Relaxed structures: Cm InGa3N4(010) [wurtzite (11-20)] on Pna21 CdP2(100)

1 cell of InGa3N4(010) on 2 of CdP2(100), with [001] along [010]; the film is strained by −3.0% and −4.9% in the plane and +3.4% along its normal. The learned potential PET-MAD placed the film on the substrate, for up to three pairs of terminations. DFT then relaxed up to 6 Å on each side of the interface, with the rest of the substrate held and the rest of the film rigid, and the same atoms of each slab alone.

The interface (16 Cd, 42 Ga, 14 In, 56 N and 32 P atoms), relaxed in r2SCAN+rVV10:
160
Lattice="0 5.4024 0 -10.3401 0 0 0 0 56" pbc="T T F"
P -5.818 2.498 7.01
P -0.648 2.498 7.01
Cd -7.545 0.645 7.295
Cd -2.375 0.645 7.295
P -6.929 3.843 8.302
P -1.759 3.843 8.302
P -9.63 1.497 8.454
P -4.46 1.497 8.454
P -8.552 3.017 9.56
P -3.382 3.017 9.56
Cd -10.326 4.845 9.901
Cd -5.156 4.845 9.901
Cd -7.752 2.16 11.794
Cd -2.582 2.16 11.794
P -5.965 0.318 12.129
P -0.795 0.318 12.129
P -6.983 4.176 13.253
P -1.813 4.176 13.253
P -9.568 1.226 13.377
P -4.398 1.226 13.377
P -8.55 5.085 14.501
P -3.38 5.085 14.501
Cd -10.337 3.242 14.836
Cd -5.167 3.242 14.836
Cd -7.752 0.541 16.754
Cd -2.582 0.541 16.754
P -5.965 2.384 17.089
P -0.795 2.384 17.089
P -6.983 3.927 18.212
P -1.813 3.927 18.212
P -9.568 1.475 18.337
P -4.398 1.475 18.337
P -8.55 3.019 19.46
P -3.38 3.019 19.46
Cd -10.337 4.861 19.795
Cd -5.167 4.861 19.795
Cd -2.555 2.128 21.681
Cd -7.788 2.194 21.752
P -6.096 0.239 22.027
P -0.828 0.241 22.028
P -4.473 1.202 23.133
P -9.626 1.209 23.241
P -1.791 4.105 23.213
P -7.019 4.159 23.34
P -3.473 5.064 24.219
P -8.63 5.174 24.472
Cd -10.195 3.225 24.735
Cd -5.023 3.156 24.744
In -3.34 0.469 26.581
N -9.352 2.367 26.652
Ga -8.504 0.631 26.781
N -4.085 2.476 26.802
N -1.303 0.379 26.948
N -6.639 0.522 27.011
Ga -5.843 2.14 27.291
Ga -0.751 2.08 27.271
In -8.581 3.254 28.405
N -4.096 5.025 28.393
Ga -3.416 3.258 28.483
N -9.186 5.252 28.49
N -1.464 3.198 28.632
Ga -5.998 5.049 28.583
Ga -0.765 5.019 28.588
N -6.509 3.219 28.672
In -3.397 0.488 30.163
Ga -8.558 0.566 30.2
N -9.275 2.331 30.166
N -3.998 2.508 30.207
N -6.595 0.529 30.264
N -1.298 0.475 30.267
Ga -0.835 2.337 30.299
Ga -5.914 2.354 30.299
In -8.544 3.211 31.914
N -6.45 3.199 31.914
N -1.433 3.244 31.914
Ga -3.388 3.254 31.914
N -4.123 4.999 31.914
Ga -6.019 5.08 31.914
Ga -0.736 5.078 31.914
N -9.158 5.206 31.913
N -6.603 0.543 33.602
In -3.374 0.51 33.601
N -1.28 0.497 33.602
Ga -8.559 0.553 33.601
N -9.293 2.298 33.602
Ga -5.906 2.377 33.602
Ga -0.849 2.378 33.602
N -3.987 2.504 33.601
In -8.544 3.211 35.289
N -6.45 3.199 35.29
N -1.433 3.244 35.29
Ga -3.388 3.254 35.289
N -4.123 4.999 35.289
Ga -6.019 5.08 35.289
Ga -0.736 5.078 35.289
N -9.158 5.206 35.289
N -6.603 0.543 36.977
In -3.374 0.51 36.977
N -1.28 0.497 36.977
Ga -8.559 0.553 36.977
N -9.293 2.298 36.977
Ga -5.906 2.377 36.977
Ga -0.849 2.378 36.977
N -3.987 2.504 36.976
In -8.544 3.211 38.664
N -6.45 3.199 38.665
N -1.433 3.244 38.665
Ga -3.388 3.254 38.664
N -4.123 4.999 38.665
Ga -6.019 5.08 38.665
Ga -0.736 5.078 38.665
N -9.158 5.206 38.664
N -6.603 0.543 40.353
In -3.374 0.51 40.352
N -1.28 0.497 40.353
Ga -8.559 0.553 40.352
N -9.293 2.298 40.352
Ga -5.906 2.377 40.352
Ga -0.849 2.378 40.352
N -3.987 2.504 40.352
In -8.544 3.211 42.04
N -6.45 3.199 42.04
N -1.433 3.244 42.04
Ga -3.388 3.254 42.04
N -4.123 4.999 42.04
Ga -6.019 5.08 42.04
Ga -0.736 5.078 42.04
N -9.158 5.206 42.039
N -6.603 0.543 43.728
In -3.374 0.51 43.728
N -1.28 0.497 43.728
Ga -8.559 0.553 43.727
N -9.293 2.298 43.728
Ga -5.906 2.377 43.728
Ga -0.849 2.378 43.728
N -3.987 2.504 43.727
In -8.561 3.197 45.448
N -6.464 3.185 45.392
N -1.425 3.239 45.385
Ga -3.385 3.277 45.398
Ga -6.002 5.055 45.376
Ga -0.74 5.068 45.367
N -9.158 5.209 45.423
N -4.1 5.036 45.464
N -1.319 0.52 47.012
N -6.6 0.501 47.075
Ga -5.958 2.344 47.091
Ga -0.834 2.361 47.068
N -4.034 2.535 47.079
Ga -8.562 0.524 47.153
In -3.403 0.561 47.225
N -9.272 2.29 47.191
Ga -5.858 4.859 48.529
Ga -0.642 4.91 48.47
Ga -3.298 3.465 48.576
N -1.468 3.253 48.657
N -6.459 3.121 48.769
N -9.21 5.224 48.847
In -8.492 3.26 48.88
N -4.09 5.084 49.018

The strained slab of Cm InGa3N4(010) [wurtzite (11-20)] alone (42 Ga, 14 In and 56 N atoms), relaxed in r2SCAN+rVV10:
112
Lattice="0 5.4024 0 -10.3401 0 0 0 0 35.84" pbc="T T F"
N -9.268 2.34 6.715
In -3.335 0.506 6.834
N -4.038 2.47 6.908
N -1.3 0.389 6.98
N -6.636 0.52 7.087
Ga -8.472 0.719 7.149
Ga -0.692 2.123 7.21
Ga -5.813 2.177 7.274
In -8.582 3.226 8.51
N -4.102 4.952 8.537
Ga -3.393 3.188 8.592
N -6.5 3.188 8.73
N -1.433 3.167 8.672
Ga -6.004 5.024 8.67
Ga -0.796 5.01 8.652
N -9.214 5.2 8.661
Ga -8.562 0.542 10.34
In -3.399 0.456 10.287
N -9.275 2.301 10.275
N -3.997 2.47 10.32
N -1.303 0.448 10.354
N -6.599 0.501 10.357
Ga -5.917 2.333 10.373
Ga -0.835 2.315 10.365
In -8.55 3.175 12.014
N -6.456 3.163 12.015
Ga -3.394 3.219 12.014
N -1.438 3.208 12.015
Ga -6.025 5.044 12.014
N -4.129 4.963 12.014
Ga -0.742 5.042 12.014
N -9.163 5.17 12.014
Ga -8.564 0.518 13.702
N -6.609 0.507 13.702
In -3.38 0.474 13.702
N -1.286 0.462 13.702
N -9.299 2.262 13.702
Ga -5.912 2.341 13.702
Ga -0.855 2.343 13.702
N -3.993 2.469 13.701
In -8.55 3.175 15.39
N -6.456 3.163 15.39
Ga -3.394 3.219 15.389
N -1.438 3.208 15.39
Ga -6.025 5.044 15.39
N -4.129 4.963 15.39
Ga -0.742 5.042 15.39
N -9.163 5.17 15.389
Ga -8.564 0.518 17.077
N -6.609 0.507 17.078
In -3.38 0.474 17.077
N -1.286 0.462 17.078
N -9.299 2.262 17.077
Ga -5.912 2.341 17.077
Ga -0.855 2.343 17.077
N -3.993 2.469 17.077
In -8.55 3.175 18.765
N -6.456 3.163 18.765
Ga -3.394 3.219 18.765
N -1.438 3.208 18.765
Ga -6.025 5.044 18.765
N -4.129 4.963 18.765
Ga -0.742 5.042 18.765
N -9.163 5.17 18.765
Ga -8.564 0.518 20.453
N -6.609 0.507 20.453
In -3.38 0.474 20.453
N -1.286 0.462 20.453
N -9.299 2.262 20.453
Ga -5.912 2.341 20.453
Ga -0.855 2.343 20.453
N -3.993 2.469 20.452
In -8.55 3.175 22.14
N -6.456 3.163 22.141
Ga -3.394 3.219 22.14
N -1.438 3.208 22.141
Ga -6.025 5.044 22.14
N -4.129 4.963 22.14
Ga -0.742 5.042 22.14
N -9.163 5.17 22.14
Ga -8.564 0.518 23.828
N -6.609 0.507 23.828
In -3.38 0.474 23.828
N -1.286 0.462 23.828
N -9.299 2.262 23.828
Ga -5.912 2.341 23.828
Ga -0.855 2.343 23.828
N -3.993 2.469 23.828
N -6.469 3.149 25.493
In -8.566 3.161 25.548
Ga -3.391 3.241 25.498
N -1.43 3.203 25.485
Ga -6.008 5.02 25.476
Ga -0.746 5.032 25.467
N -9.164 5.173 25.523
N -4.106 5.001 25.565
N -1.324 0.485 27.113
N -6.606 0.465 27.176
Ga -5.964 2.308 27.192
Ga -0.84 2.325 27.169
N -4.04 2.499 27.179
Ga -8.568 0.488 27.253
In -3.409 0.526 27.326
N -9.277 2.254 27.292
Ga -5.864 4.824 28.63
Ga -0.648 4.874 28.571
Ga -3.304 3.43 28.676
N -1.473 3.218 28.758
N -6.465 3.085 28.869
N -9.216 5.188 28.947
In -8.498 3.224 28.98
N -4.096 5.048 29.119
